Relaxed structures from a DFT study of an O vacancy near the interface of amorphous SiO2 on amorphous InGaZnO4

They can include metastable forms and reference structures, such as a clean host or a free molecule. Learned potentials proposed many of the starting structures, and made any amorphous part.

A periodic cell (Ga20In20O149Si35Zn20, charge +2), relaxed in HSE06:
244
Lattice="11 0 0 0 11 0 0 0 26.3236" pbc="T T T"
O 4.133 2.816 0.019
O 6.343 4.444 0.019
O 7.638 9.96 0.136
Si 9.323 10.044 0.092
O 9.776 0.513 0.41
O 6.689 1.866 0.414
O 1.476 7.613 0.556
O 2.448 0.097 0.715
Ga 6.28 0.117 0.716
Zn 8.818 2.07 0.661
Zn 0.314 5.925 0.698
In 5.318 6.003 0.933
O 9.344 5.983 1.059
O 6.63 7.546 1.061
O 9.928 9.013 1.228
In 8.528 7.592 1.926
Ga 0.761 8.633 2.036
O 8.836 3.211 2.217
O 0.814 4.726 2.225
In 1.862 1.053 2.34
O 5.952 10.709 2.455
O 4.309 5.367 2.597
Zn 4.516 9.375 2.789
Ga 10.465 3.612 2.883
O 2.601 8.461 2.892
Zn 2.58 4.376 2.953
O 5.841 2.789 3.146
O 0.71 10.262 3.07
O 0.242 1.974 3.201
O 10.797 7.445 3.161
O 3.436 10.937 3.447
Zn 7.713 2.446 3.529
O 2.904 2.565 3.513
O 8.029 8.511 3.711
Ga 5.518 4.476 3.78
Zn 3.531 7.02 3.854
Zn 7.302 10.268 3.874
O 6.943 5.604 3.961
In 4.992 1.16 4.068
Zn 0.484 5.912 4.179
Ga 2.132 9.851 4.213
O 8.455 0.787 4.262
O 5.022 8.165 4.306
O 10.188 4.438 4.564
O 2.379 5.661 4.567
In 10.532 0.621 4.655
In 9.788 8.203 4.842
Zn 6.733 7.358 4.939
Ga 2.498 2.152 5.3
O 6.061 10.823 5.286
O 1.633 0.534 5.4
O 4.693 4.542 5.429
O 7.183 3.088 5.54
In 8.259 4.889 5.471
O 2.527 8.964 5.729
O 10.561 9.819 5.724
O 4.21 1.865 5.925
O 8.548 6.904 5.881
O 0.158 6.941 6.026
Zn 4.97 9.279 6.036
O 10.032 1.809 6.331
O 1.779 3.528 6.315
Ga 3.068 4.946 6.253
In 7.874 1.243 6.409
Zn 10.781 3.594 6.416
Ga 1.7 7.644 6.689
Ga 5.54 3.489 6.751
O 6.198 7.929 6.968
O 9.388 4.747 7.303
O 2.874 6.407 7.3
In 1.935 10.509 7.301
O 8.138 10.461 7.393
Ga 9.927 6.579 7.484
O 6.061 1.819 7.621
O 6.574 4.881 7.596
Zn 9.997 9.839 7.622
O 4.139 10.124 7.591
Ga 4.454 0.929 7.719
O 3.918 3.933 7.883
Ga 7.489 8.831 7.925
O 2.681 1.296 8.12
O 9.198 8.11 8.226
O 1.482 8.645 8.245
Zn 10.28 1.646 8.432
O 8.411 2.214 8.45
Zn 5.685 6.594 8.406
Ga 2.32 3.04 8.459
O 0.257 10.99 8.478
Ga 7.884 4.013 8.638
O 0.481 3.253 8.745
O 0.342 6.14 8.711
Ga 6.715 1.497 9.438
In 2.245 6.939 9.423
O 4.286 7.61 9.44
O 6.816 9.132 9.618
O 4.95 0.69 9.679
Ga 10.722 4.697 9.653
In 4.707 9.578 9.8
O 6.544 3.321 9.913
Zn 4.75 4.065 9.863
O 8.893 4.924 9.901
Zn 0.844 9.659 10.071
O 3.052 3.002 10.234
O 6.264 6.144 10.4
O 3.443 5.538 10.554
O 2.792 10.126 10.749
O 7.593 0.73 10.832
O 10.239 10.396 10.879
In 3.072 1.121 11.041
In 8.289 9.725 10.966
O 1.339 7.984 11.075
Ga 7.896 5.843 11.224
O 0.483 4.995 11.302
Ga 4.746 6.709 11.309
O 9.718 2.518 11.43
Zn 2.295 4.26 11.521
O 8.946 7.271 11.686
Ga 10.538 0.924 11.915
In 7.704 2.609 11.875
O 1.234 1.629 12.007
O 4.737 8.503 11.976
O 5.658 2.502 12.309
In 0.099 6.922 12.373
Zn 10.51 3.866 12.609
O 7.568 4.616 12.554
In 2.671 8.919 12.731
O 7.57 9.498 12.878
O 4.546 5.712 13.025
O 3.558 1.139 13.079
O 2.18 6.87 13.344
O 2.436 4.179 13.442
O 9.891 0.053 13.461
Si 5.082 1.537 13.511
Ga 5.741 9.194 13.484
O 5.9 0.139 13.613
Zn 8.495 7.89 13.555
O 10.264 5.509 13.684
O 10.389 8.402 13.717
O 1.345 10.153 13.709
In 5.929 4.221 13.877
Si 3.101 5.633 13.861
Zn 7.868 0.168 13.975
In 1.877 2.087 14.033
O 8.198 2.096 14.023
O 10.823 2.706 14.121
Si 10.832 9.891 14.16
O 6.583 7.713 14.328
O 4.068 9.232 14.438
O 5.101 2.535 14.748
Si 9.445 2.576 14.973
Si 9.731 5.469 15.213
O 3.418 5.67 15.435
O 8.616 6.664 15.355
O 9.044 4.046 15.518
O 6.344 5.283 15.501
Si 6.964 6.721 15.566
O 10.432 10.063 15.738
O 2.006 1.999 16.006
Si 4.059 9.69 16.011
O 9.747 1.602 16.219
O 10.94 5.693 16.23
O 5.416 10.544 16.222
O 7.928 10.836 16.286
O 2.772 10.538 16.433
Si 9.535 0.06 16.631
O 4.386 3.742 16.971
Si 3.576 5.113 16.953
O 6.625 7.404 16.976
O 4.188 8.426 16.98
Si 6.548 0.202 17.138
Si 2.455 0.977 17.137
O 6.297 1.784 17.305
O 2.078 4.881 17.532
Si 0.596 5.507 17.68
Si 5.228 7.502 17.79
Si 4.955 2.541 17.854
O 4.417 6.118 17.909
O 3.782 1.435 17.963
O 9.846 10.838 18.183
O 1.301 0.777 18.253
O 0.699 7.017 18.271
O 10.659 4.577 18.641
O 6.651 10.537 18.601
Si 10.948 0.622 19.092
O 5.732 8.133 19.198
O 5.367 3.154 19.296
O 10.278 2.052 19.445
O 2.76 8.304 19.482
Si 1.461 7.352 19.64
Si 5.997 9.638 19.761
Si 10.55 3.564 19.897
O 1.994 5.928 20.173
O 4.517 10.152 20.205
O 0.221 10.786 20.439
O 0.922 3.577 20.728
Si 4.978 3.887 20.655
O 5.266 5.484 20.668
O 0.47 8.136 20.654
Si 3.51 9.012 20.738
O 3.405 3.754 20.963
O 9.423 4.023 20.997
Si 2.064 4.621 21.09
O 6.897 9.675 21.092
Si 0.758 9.578 21.354
O 4.338 7.886 21.575
O 2.353 9.689 21.643
O 5.797 3.196 21.85
Si 5.203 6.56 21.867
O 6.757 6.822 22.23
Si 9.23 3.792 22.579
O 1.916 5.24 22.579
Si 6.938 10.237 22.617
O 6.315 0.734 22.688
O 0.022 9.608 22.779
Si 6.553 2.299 22.924
O 8.13 2.659 22.886
O 9.104 7.801 22.993
O 8.514 10.386 22.982
O 4.49 5.891 23.179
O 8.642 5.185 23.291
Si 7.968 6.704 23.251
O 10.61 3.413 23.361
Si 9.6 9.292 23.427
Si 3.032 5.429 23.703
O 6.217 9.251 23.658
O 3.255 3.935 24.307
O 5.964 2.709 24.387
O 3.129 1.073 24.739
O 2.484 6.556 24.733
O 7.462 6.779 24.817
Si 10.937 3.651 24.943
O 9.764 9.354 25.029
Si 2.901 2.634 25.186
O 2.729 9.3 25.174
O 0.005 5.216 25.28
O 1.285 2.837 25.511
In 6.211 8.508 25.512
O 9.478 3.288 25.656
In 8.535 5.168 25.715
Si 3.283 10.749 25.723
Si 2.698 7.778 25.766
Si 5.744 2.96 25.948
O 4.879 10.422 26.067
O 4.241 7.513 26.309

A periodic cell (Ga20In20O149Si35Zn20, charge +2), relaxed in HSE06:
244
Lattice="11 0 0 0 11 0 0 0 26.3236" pbc="T T T"
O 7.63 10.034 0.049
Si 9.279 9.969 0.114
O 6.681 1.861 0.31
O 9.835 0.45 0.557
O 1.427 7.543 0.555
O 2.333 0.116 0.664
Ga 6.227 0.129 0.698
Zn 8.682 2.064 0.655
Zn 0.286 5.838 0.687
In 5.313 6.002 0.948
O 9.304 5.912 1.04
O 6.623 7.557 1.08
O 9.828 8.915 1.225
In 0.697 0.695 1.58
In 8.479 7.446 2.065
Ga 0.629 8.425 2.116
O 8.816 3.13 2.239
O 0.798 4.68 2.215
O 6.189 10.875 2.46
O 4.295 5.328 2.574
Ga 10.435 3.604 2.893
Zn 2.553 4.243 2.953
O 0.544 10.167 3.026
O 0.214 1.933 3.108
O 2.203 8.225 3.089
O 5.883 2.815 3.158
O 10.525 7.296 3.172
Zn 5.017 9.466 3.234
O 3.551 10.702 3.246
Zn 7.698 2.407 3.607
O 3.064 2.591 3.665
Zn 3.463 6.944 3.726
Ga 5.531 4.498 3.776
O 7.98 8.537 3.781
In 4.796 1.215 3.9
O 7.011 5.596 3.93
Zn 7.39 10.355 4.03
Ga 2.17 9.877 4.053
Zn 0.474 5.9 4.22
O 4.993 7.915 4.322
O 8.527 0.829 4.426
O 10.202 4.385 4.588
O 2.353 5.571 4.555
In 10.633 0.655 4.729
In 9.762 8.249 4.892
Zn 6.733 7.318 5.01
O 5.751 10.596 5.034
O 1.712 0.542 5.352
Ga 2.564 2.172 5.357
O 4.771 4.598 5.453
In 8.286 4.893 5.501
O 7.237 3.09 5.593
O 2.603 9.053 5.689
O 10.652 9.821 5.749
O 8.568 6.904 5.928
O 4.311 1.875 5.968
O 0.187 6.979 6.013
Zn 4.809 9.167 6.063
Ga 3.118 4.975 6.222
O 10.184 1.835 6.41
O 1.846 3.539 6.406
Zn 10.855 3.645 6.491
In 8.059 1.368 6.554
Ga 1.758 7.702 6.61
Ga 5.569 3.455 6.743
O 6.186 7.917 6.978
O 8.161 10.418 7.205
O 9.441 4.77 7.325
O 2.905 6.445 7.255
In 1.953 10.529 7.266
Ga 9.963 6.614 7.493
O 6.623 4.865 7.603
Zn 10.018 9.855 7.633
Ga 4.495 0.92 7.698
O 6.145 1.766 7.666
O 4.159 10.117 7.658
O 3.995 3.953 7.903
Ga 7.489 8.853 7.89
O 2.71 1.311 8.092
O 9.204 8.14 8.236
O 1.507 8.657 8.198
Ga 2.376 3.065 8.443
Zn 5.709 6.575 8.403
O 8.508 2.243 8.511
O 0.29 10.989 8.498
Zn 10.386 1.68 8.553
Ga 7.913 4.023 8.672
O 0.362 6.168 8.718
O 0.536 3.288 8.793
In 2.266 6.969 9.382
O 4.311 7.616 9.44
Ga 6.674 1.498 9.505
O 6.835 9.21 9.579
O 4.929 0.715 9.717
Ga 10.745 4.732 9.665
In 4.711 9.592 9.796
O 6.571 3.331 9.933
Zn 4.773 4.087 9.855
O 8.917 4.946 9.925
Zn 0.865 9.676 10.064
O 3.078 3.017 10.234
O 6.277 6.155 10.401
O 3.446 5.558 10.54
O 2.799 10.135 10.764
O 7.612 0.739 10.854
O 10.251 10.408 10.88
In 3.089 1.135 11.038
In 8.306 9.717 10.965
O 1.346 7.997 11.056
Ga 7.906 5.865 11.235
O 0.498 5.018 11.317
Ga 4.748 6.726 11.295
O 9.743 2.525 11.435
Zn 2.312 4.279 11.509
O 8.945 7.307 11.68
Ga 10.553 0.927 11.926
In 7.732 2.631 11.889
O 1.248 1.634 12.01
O 4.75 8.515 11.974
O 5.683 2.505 12.314
In 0.112 6.941 12.366
Zn 10.539 3.877 12.613
O 7.574 4.637 12.563
In 2.678 8.937 12.718
O 7.573 9.507 12.874
O 4.547 5.726 13.018
O 3.573 1.151 13.079
O 2.182 6.889 13.336
O 2.44 4.195 13.436
O 9.9 0.058 13.469
Si 5.096 1.546 13.514
Ga 5.744 9.203 13.486
O 5.907 0.146 13.631
Zn 8.501 7.904 13.562
O 10.253 5.526 13.673
O 10.395 8.408 13.721
O 1.352 10.159 13.716
In 5.927 4.237 13.872
Si 3.102 5.65 13.853
Zn 7.876 0.177 13.96
In 1.892 2.1 14.027
O 8.211 2.102 14.023
O 10.835 2.717 14.128
Si 10.839 9.896 14.168
O 6.589 7.729 14.336
O 4.069 9.24 14.438
O 5.11 2.548 14.747
Si 9.455 2.583 14.975
Si 9.729 5.478 15.203
O 3.412 5.693 15.429
O 8.616 6.672 15.362
O 9.048 4.053 15.517
O 6.339 5.295 15.501
Si 6.964 6.731 15.571
O 10.433 10.065 15.744
O 2.006 2.001 16.001
Si 4.054 9.688 16.013
O 9.747 1.605 16.221
O 10.945 5.699 16.213
O 5.413 10.536 16.238
O 7.927 10.834 16.301
O 2.769 10.538 16.441
Si 9.533 0.063 16.633
O 4.37 3.746 16.938
Si 3.57 5.122 16.94
O 6.622 7.41 16.984
O 4.177 8.42 16.978
Si 6.545 0.201 17.146
Si 2.453 0.982 17.134
O 6.295 1.786 17.294
O 2.074 4.889 17.526
Si 0.593 5.519 17.665
Si 4.95 2.551 17.823
Si 5.222 7.503 17.791
O 4.417 6.114 17.909
O 3.782 1.444 17.955
O 0.696 7.034 18.246
O 9.848 10.842 18.186
O 1.298 0.797 18.253
O 10.649 4.596 18.63
O 6.639 10.55 18.621
Si 10.944 0.639 19.087
O 5.717 8.138 19.202
O 5.363 3.19 19.252
O 10.258 2.066 19.431
O 2.757 8.306 19.486
Si 1.448 7.365 19.621
Si 5.986 9.64 19.772
Si 10.535 3.578 19.88
O 1.967 5.936 20.151
O 4.508 10.147 20.231
O 0.22 10.812 20.44
Si 4.963 3.897 20.619
O 0.45 8.153 20.625
O 0.908 3.576 20.709
O 5.261 5.491 20.67
Si 3.499 9.004 20.752
O 3.391 3.765 20.925
O 9.414 4.041 20.99
Si 2.048 4.626 21.062
O 6.883 9.665 21.11
Si 0.744 9.587 21.338
O 4.315 7.872 21.597
O 2.336 9.682 21.648
O 5.78 3.169 21.791
Si 5.179 6.544 21.886
O 6.733 6.815 22.256
O 1.89 5.242 22.549
Si 9.211 3.786 22.565
Si 6.906 10.228 22.636
O 6.29 0.728 22.701
O 10.995 9.611 22.757
Si 6.526 2.299 22.887
O 8.104 2.656 22.855
O 9.087 7.801 23.05
O 8.481 10.38 23.012
O 4.458 5.845 23.182
O 8.629 5.176 23.305
Si 7.944 6.7 23.277
O 10.581 3.368 23.351
Si 9.59 9.303 23.434
Si 2.987 5.398 23.695
O 6.181 9.248 23.68
O 5.923 2.764 24.325
O 3.144 3.891 24.293
O 3.106 1.03 24.721
O 2.439 6.516 24.729
O 7.43 6.767 24.835
Si 10.903 3.579 24.936
O 9.827 9.438 25.031
Si 2.868 2.582 25.187
O 2.689 9.249 25.182
O 10.977 5.139 25.272
O 1.229 2.731 25.537
In 6.157 8.492 25.531
O 9.45 3.198 25.65
In 8.5 5.122 25.698
Si 3.22 10.709 25.725
Si 2.657 7.727 25.777
Si 5.717 2.975 25.892
O 4.813 10.407 26.103
O 4.123 2.802 26.3
O 6.331 4.443 26.318
O 4.216 7.466 26.284

A periodic cell (Ga20In20O149Si35Zn20, charge +1, net moment 1 μB), relaxed in HSE06:
244
Lattice="11 0 0 0 11 0 0 0 26.3236" pbc="T T T"
O 6.742 4.549 0.014
Si 9.314 10.055 0.107
O 7.624 9.945 0.165
O 9.736 0.533 0.426
O 6.696 1.902 0.44
O 1.505 7.54 0.513
Zn 8.825 2.133 0.608
O 4.507 3.649 0.58
Zn 0.392 5.821 0.573
Ga 6.305 0.149 0.725
O 2.233 10.698 0.759
In 5.32 5.829 0.894
O 9.479 6.039 1.002
O 6.593 7.469 1.1
O 9.96 9.014 1.204
In 8.545 7.58 1.884
Ga 0.86 8.623 1.985
Zn 3.008 3.961 2.078
O 1.077 4.633 2.076
O 9.018 3.238 2.177
In 1.931 0.983 2.271
O 6.058 10.74 2.476
O 4.346 5.401 2.681
Ga 10.676 3.593 2.826
O 2.722 8.438 2.829
Zn 4.64 9.349 2.764
O 10.957 7.401 3.124
O 0.771 10.206 3.092
O 0.374 1.947 3.206
O 5.973 2.812 3.188
O 3.055 2.506 3.382
O 3.535 10.905 3.386
Zn 7.851 2.486 3.482
O 8.152 8.52 3.672
Ga 5.591 4.494 3.809
Zn 3.664 6.986 3.785
O 7.04 5.601 3.931
Zn 7.431 10.278 3.865
In 5.08 1.152 4.033
Zn 0.76 5.869 4.042
O 8.554 0.827 4.235
Ga 2.247 9.807 4.159
O 5.144 8.185 4.297
O 10.38 4.473 4.478
In 10.63 0.607 4.649
In 9.935 8.149 4.791
O 2.441 6.077 4.923
Zn 6.84 7.367 4.913
Ga 2.571 2.179 5.183
O 6.189 10.851 5.281
O 1.724 0.546 5.356
In 8.435 4.911 5.38
O 4.772 4.551 5.455
O 7.309 3.146 5.568
O 2.621 8.985 5.714
O 10.567 9.82 5.705
O 8.609 6.92 5.838
O 4.262 1.852 5.869
Zn 5.072 9.293 6.007
O 0.205 6.971 6.08
O 1.872 3.549 6.218
O 10.114 1.837 6.305
Ga 3.164 4.957 6.305
In 7.942 1.244 6.371
Zn 10.891 3.62 6.385
Ga 1.883 7.522 6.56
Ga 5.66 3.522 6.752
O 6.257 7.936 6.977
In 2.001 10.474 7.246
O 9.468 4.762 7.275
O 8.199 10.498 7.442
O 2.998 6.366 7.452
Ga 10.022 6.601 7.504
O 6.127 1.833 7.591
Zn 10.06 9.809 7.596
O 4.24 10.139 7.565
Ga 4.506 0.958 7.655
O 6.609 4.902 7.669
O 3.991 3.876 7.893
Ga 7.546 8.847 7.915
O 2.736 1.266 8.113
O 9.238 8.11 8.243
O 1.579 8.608 8.178
Zn 10.355 1.632 8.363
O 8.483 2.217 8.438
Zn 5.723 6.622 8.422
O 0.326 10.97 8.446
Ga 2.399 3.006 8.479
Ga 7.965 4.017 8.616
O 0.56 3.25 8.719
O 0.381 6.145 8.768
Ga 6.794 1.484 9.405
In 2.3 6.961 9.416
O 4.355 7.635 9.504
O 6.859 9.126 9.611
O 5.017 0.712 9.658
Ga 10.791 4.674 9.66
In 4.756 9.613 9.74
Zn 4.826 4.078 9.846
O 6.619 3.302 9.923
O 8.957 4.897 9.914
Zn 0.92 9.648 10.011
O 3.117 2.998 10.255
O 6.306 6.134 10.43
O 3.509 5.543 10.57
O 7.652 0.722 10.828
O 2.859 10.125 10.75
In 8.346 9.704 10.931
O 10.303 10.364 10.855
In 3.155 1.115 11.048
O 1.393 7.99 11.092
Ga 7.945 5.831 11.22
O 0.543 4.965 11.32
Ga 4.791 6.725 11.328
O 9.771 2.5 11.437
Zn 2.374 4.276 11.534
O 8.988 7.264 11.68
In 7.744 2.629 11.834
Ga 10.594 0.897 11.878
O 1.291 1.592 12.01
O 4.76 8.487 12.056
O 5.719 2.493 12.348
In 0.138 6.904 12.357
Zn 10.565 3.836 12.616
O 7.609 4.617 12.565
In 2.707 8.904 12.747
O 7.585 9.484 12.838
O 3.618 1.137 13.101
O 4.582 5.71 13.076
O 9.937 0.033 13.432
O 2.206 6.853 13.383
O 2.477 4.168 13.462
Zn 8.518 7.889 13.545
Ga 5.764 9.194 13.533
Si 5.135 1.542 13.554
O 5.941 0.133 13.668
O 10.251 5.493 13.652
O 10.412 8.377 13.706
Zn 7.918 0.181 13.836
O 1.377 10.121 13.754
In 5.982 4.23 13.898
Si 3.135 5.62 13.902
In 1.92 2.074 14.023
O 8.243 2.088 14.012
O 10.87 2.688 14.144
Si 10.848 9.866 14.159
O 6.663 7.767 14.414
O 4.095 9.222 14.511
O 5.152 2.55 14.786
Si 9.482 2.547 14.978
Si 9.767 5.449 15.193
O 8.666 6.642 15.408
O 9.097 4.023 15.533
O 6.368 5.311 15.527
O 3.43 5.638 15.489
Si 7.019 6.734 15.629
O 10.379 10.019 15.719
O 2.106 2.008 15.993
O 0.04 5.68 16.139
Si 4.073 9.697 16.077
O 9.749 1.548 16.213
O 5.393 10.605 16.277
O 7.907 10.798 16.433
O 2.761 10.516 16.506
Si 9.517 0.013 16.652
Si 3.594 5.127 17.023
O 4.388 3.745 17.089
O 6.675 7.397 17.056
O 4.249 8.46 17.081
Si 6.525 0.202 17.235
Si 2.478 0.991 17.152
O 6.314 1.795 17.405
O 2.094 4.976 17.638
Si 0.579 5.537 17.639
Si 5.279 7.505 17.87
O 3.794 1.414 18.016
Si 4.961 2.528 17.95
O 4.461 6.124 17.965
O 1.282 0.894 18.233
O 9.913 10.777 18.187
O 0.563 7.039 18.253
O 10.587 4.593 18.515
O 6.509 10.537 18.708
Si 10.922 0.713 19.05
O 10.111 2.093 19.271
O 5.742 8.097 19.315
O 5.351 3.08 19.432
O 2.598 8.187 19.558
Si 1.174 7.427 19.68
Si 10.338 3.599 19.762
Si 5.889 9.624 19.877
O 4.367 10.011 20.301
O 0.244 0.043 20.476
O 3.116 3.963 20.475
O 1.42 6.059 20.488
O 0.183 8.404 20.502
O 0.635 3.572 20.712
Si 4.703 3.839 20.678
O 9.095 4.077 20.712
Si 3.34 8.885 20.82
O 5.233 5.364 20.85
Si 1.782 4.614 21.066
O 6.746 9.791 21.229
Si 0.612 9.736 21.329
O 4.069 7.711 21.686
O 2.193 9.627 21.686
O 4.989 3.023 22.044
Si 5.021 6.454 22.018
Si 8.822 3.941 22.296
O 6.504 6.958 22.366
O 7.552 3.007 22.601
O 1.894 4.832 22.66
O 10.842 9.799 22.729
Si 6.765 10.352 22.76
O 6.083 0.815 22.886
O 8.918 8.011 22.871
Si 6.108 2.411 23.02
O 10.157 3.407 23.045
O 8.532 5.388 23.023
O 8.341 10.573 23.113
Si 7.853 6.861 23.202
O 4.36 5.672 23.308
Si 9.45 9.45 23.42
Si 2.896 5.212 23.838
O 6.087 9.333 23.793
O 5.732 2.846 24.546
Si 10.54 3.505 24.612
O 2.961 3.835 24.732
O 2.321 6.474 24.682
O 7.528 6.89 24.807
O 0.74 2.445 24.941
O 3.065 1.048 25.022
O 9.715 9.396 25.008
O 2.804 9.19 25.103
O 10.849 5.002 25.164
Si 2.312 2.472 25.314
O 9.122 3.216 25.378
In 6.177 8.463 25.594
In 8.607 5.266 25.669
Si 2.707 7.67 25.706
Si 3.227 10.6 25.831
Si 5.858 3.175 26.121
O 4.25 7.33 26.188
O 4.814 10.379 26.251

A periodic cell (Ga20In20O149Si35Zn20), relaxed in HSE06:
244
Lattice="11 0 0 0 11 0 0 0 26.3236" pbc="T T T"
O 6.44 4.387 0.046
Si 9.271 10.032 0.035
O 9.762 0.503 0.206
O 4.348 2.599 0.215
O 7.579 9.942 0.166
O 4.662 10.255 0.19
O 6.825 1.782 0.338
O 1.544 7.512 0.542
Zn 8.87 2.056 0.62
Zn 0.305 5.932 0.663
Ga 6.227 0.119 0.75
In 5.381 5.925 0.921
O 1.985 10.415 0.917
O 9.354 5.968 1.092
O 6.683 7.485 1.092
O 9.966 9.071 1.162
In 2.062 1.566 1.925
Ga 0.923 8.906 1.854
In 8.644 7.626 1.955
O 8.998 3.154 2.204
O 0.869 4.789 2.227
O 6.001 10.857 2.529
O 4.38 5.47 2.63
Zn 4.477 9.556 2.657
Ga 10.594 3.609 2.915
Zn 2.649 4.501 2.923
O 2.689 8.6 2.859
O 10.827 7.498 3.032
O 5.962 2.907 3.171
O 3.393 0.169 3.299
O 0.489 2.061 3.33
O 0.513 10.11 3.338
Zn 7.802 2.514 3.521
O 3.141 2.804 3.63
O 8.127 8.642 3.693
Ga 5.571 4.574 3.812
Zn 3.606 7.174 3.825
Zn 7.335 10.367 3.895
In 4.987 1.299 4.04
O 7.001 5.714 3.973
Zn 0.534 6.026 4.065
Ga 2.167 10.045 4.131
O 8.528 0.872 4.296
O 5.105 8.326 4.256
In 10.624 0.679 4.646
O 10.261 4.52 4.553
O 2.435 5.813 4.554
In 9.997 8.407 4.713
Zn 6.833 7.507 4.878
Ga 2.525 2.263 5.263
O 6.105 10.981 5.304
O 1.708 0.635 5.445
In 8.345 5.022 5.441
O 4.769 4.671 5.471
O 7.262 3.218 5.585
O 2.599 9.118 5.667
O 8.697 7.048 5.815
O 10.492 9.963 5.876
O 4.237 1.954 5.967
O 0.261 7.086 5.981
Zn 5.001 9.391 5.969
Ga 3.106 5.057 6.202
O 10.102 1.905 6.338
In 7.929 1.323 6.388
O 1.843 3.627 6.357
Zn 10.829 3.7 6.37
Ga 1.811 7.775 6.623
Ga 5.6 3.581 6.761
O 6.247 8.015 6.926
O 9.448 4.869 7.301
O 2.939 6.506 7.279
In 1.957 10.616 7.288
Ga 9.979 6.736 7.387
O 6.119 1.912 7.625
O 4.199 10.2 7.576
O 8.087 10.631 7.589
Ga 4.507 1.013 7.682
O 6.609 4.974 7.653
Zn 9.973 9.972 7.725
O 3.991 4.024 7.919
Ga 7.51 8.911 7.907
O 2.744 1.354 8.211
O 1.575 8.738 8.224
O 9.212 8.203 8.253
Zn 10.363 1.76 8.39
Ga 2.388 3.128 8.439
Zn 5.708 6.667 8.364
O 0.312 0.086 8.536
O 8.484 2.301 8.454
Ga 7.939 4.084 8.627
O 0.363 6.269 8.694
O 0.553 3.352 8.768
Ga 6.817 1.512 9.389
In 2.281 7.007 9.377
O 4.334 7.655 9.434
Ga 10.753 4.812 9.601
O 6.816 9.089 9.623
O 5.028 0.733 9.668
In 4.731 9.639 9.716
Zn 4.825 4.127 9.842
O 6.616 3.338 9.932
O 8.929 4.96 9.925
Zn 0.901 9.701 10.042
O 3.117 3.075 10.249
O 6.255 6.125 10.431
O 3.431 5.617 10.557
O 2.845 10.156 10.736
O 7.651 0.735 10.822
In 8.306 9.703 10.921
O 10.263 10.354 10.882
In 3.118 1.164 10.964
O 1.374 8.023 11.081
Ga 7.901 5.857 11.229
O 0.488 5.035 11.29
Ga 4.749 6.745 11.305
O 9.746 2.522 11.444
Zn 2.312 4.315 11.499
O 8.953 7.285 11.69
In 7.727 2.653 11.822
Ga 10.555 0.913 11.864
O 1.257 1.602 11.972
O 4.736 8.501 12.019
O 5.705 2.502 12.328
In 0.119 6.932 12.353
Zn 10.55 3.868 12.598
O 7.591 4.636 12.574
In 2.686 8.933 12.709
O 7.562 9.499 12.841
O 3.584 1.143 13.033
O 4.543 5.705 13.042
O 9.914 0.058 13.436
O 2.421 4.18 13.429
O 2.181 6.874 13.364
Si 5.094 1.538 13.509
Zn 8.503 7.906 13.547
Ga 5.742 9.194 13.505
O 5.901 0.134 13.648
O 10.282 5.509 13.686
O 10.396 8.401 13.7
O 1.362 10.15 13.726
Zn 7.885 0.196 13.828
In 5.936 4.22 13.865
Si 3.095 5.626 13.865
In 1.893 2.06 13.988
O 8.211 2.098 14.011
O 10.845 2.696 14.127
Si 10.838 9.89 14.142
O 6.63 7.741 14.366
O 4.067 9.209 14.474
O 5.087 2.54 14.744
Si 9.461 2.55 14.966
Si 9.756 5.452 15.213
O 8.64 6.642 15.391
O 9.078 4.024 15.527
O 6.349 5.289 15.493
O 3.394 5.636 15.45
Si 6.989 6.717 15.586
O 10.405 10.034 15.711
O 2.049 1.96 15.968
Si 4.047 9.651 16.048
O 9.722 1.552 16.207
O 10.978 5.672 16.227
O 5.402 10.503 16.264
O 7.912 10.759 16.395
O 2.76 10.497 16.486
Si 9.516 0.01 16.634
O 4.391 3.706 16.97
Si 3.58 5.075 16.961
O 6.624 7.386 17.002
O 4.172 8.389 17.028
Si 2.46 0.966 17.136
Si 6.526 0.142 17.2
O 6.302 1.735 17.318
O 2.096 4.861 17.587
Si 0.59 5.432 17.688
Si 5.225 7.458 17.817
Si 4.971 2.511 17.857
O 4.436 6.064 17.918
O 3.785 1.417 17.973
O 1.286 0.831 18.243
O 9.895 10.747 18.167
O 0.63 6.892 18.383
O 10.653 4.447 18.574
O 6.523 10.503 18.686
Si 10.936 0.603 19.073
O 5.701 8.056 19.247
O 5.426 3.139 19.281
O 10.15 1.98 19.384
O 2.666 8.079 19.624
Si 1.289 7.245 19.797
Si 5.888 9.563 19.831
Si 10.459 3.481 19.854
O 4.381 9.988 20.269
O 0.243 10.825 20.443
O 3.258 3.725 20.596
Si 4.856 3.828 20.607
O 1.63 5.877 20.57
O 0.283 8.182 20.644
O 0.793 3.4 20.74
O 5.181 5.409 20.751
O 9.309 4.027 20.868
Si 3.398 8.849 20.853
Si 1.937 4.418 21.173
O 6.758 9.621 21.177
Si 0.657 9.585 21.375
O 4.18 7.735 21.738
O 2.242 9.583 21.709
O 5.446 3.06 21.881
Si 5.064 6.414 22.009
O 6.585 6.822 22.331
Si 9.07 3.795 22.453
O 7.938 2.671 22.646
O 6.163 0.705 22.723
Si 6.799 10.22 22.693
O 2.028 4.612 22.767
O 10.879 9.652 22.769
Si 6.393 2.28 22.9
O 8.972 7.807 22.885
O 8.381 10.393 23.006
O 8.52 5.184 23.145
O 10.429 3.414 23.238
Si 7.881 6.683 23.238
O 4.423 5.618 23.284
Si 9.463 9.274 23.398
O 6.094 9.283 23.784
Si 2.994 5.155 23.927
O 5.967 2.748 24.383
O 2.358 6.492 24.601
Si 10.783 3.597 24.832
O 7.475 6.758 24.824
O 3.167 3.967 25.006
O 9.608 9.235 24.992
O 2.773 9.145 25.119
O 2.933 0.932 25.24
O 1.046 2.726 25.337
O 10.841 5.165 25.253
O 9.294 3.247 25.505
In 6.197 8.437 25.592
Si 2.703 7.624 25.696
Si 2.707 2.518 25.786
In 8.53 5.164 25.761
Si 5.825 2.898 25.972
Si 3.052 10.495 26.006
O 4.27 7.302 26.159
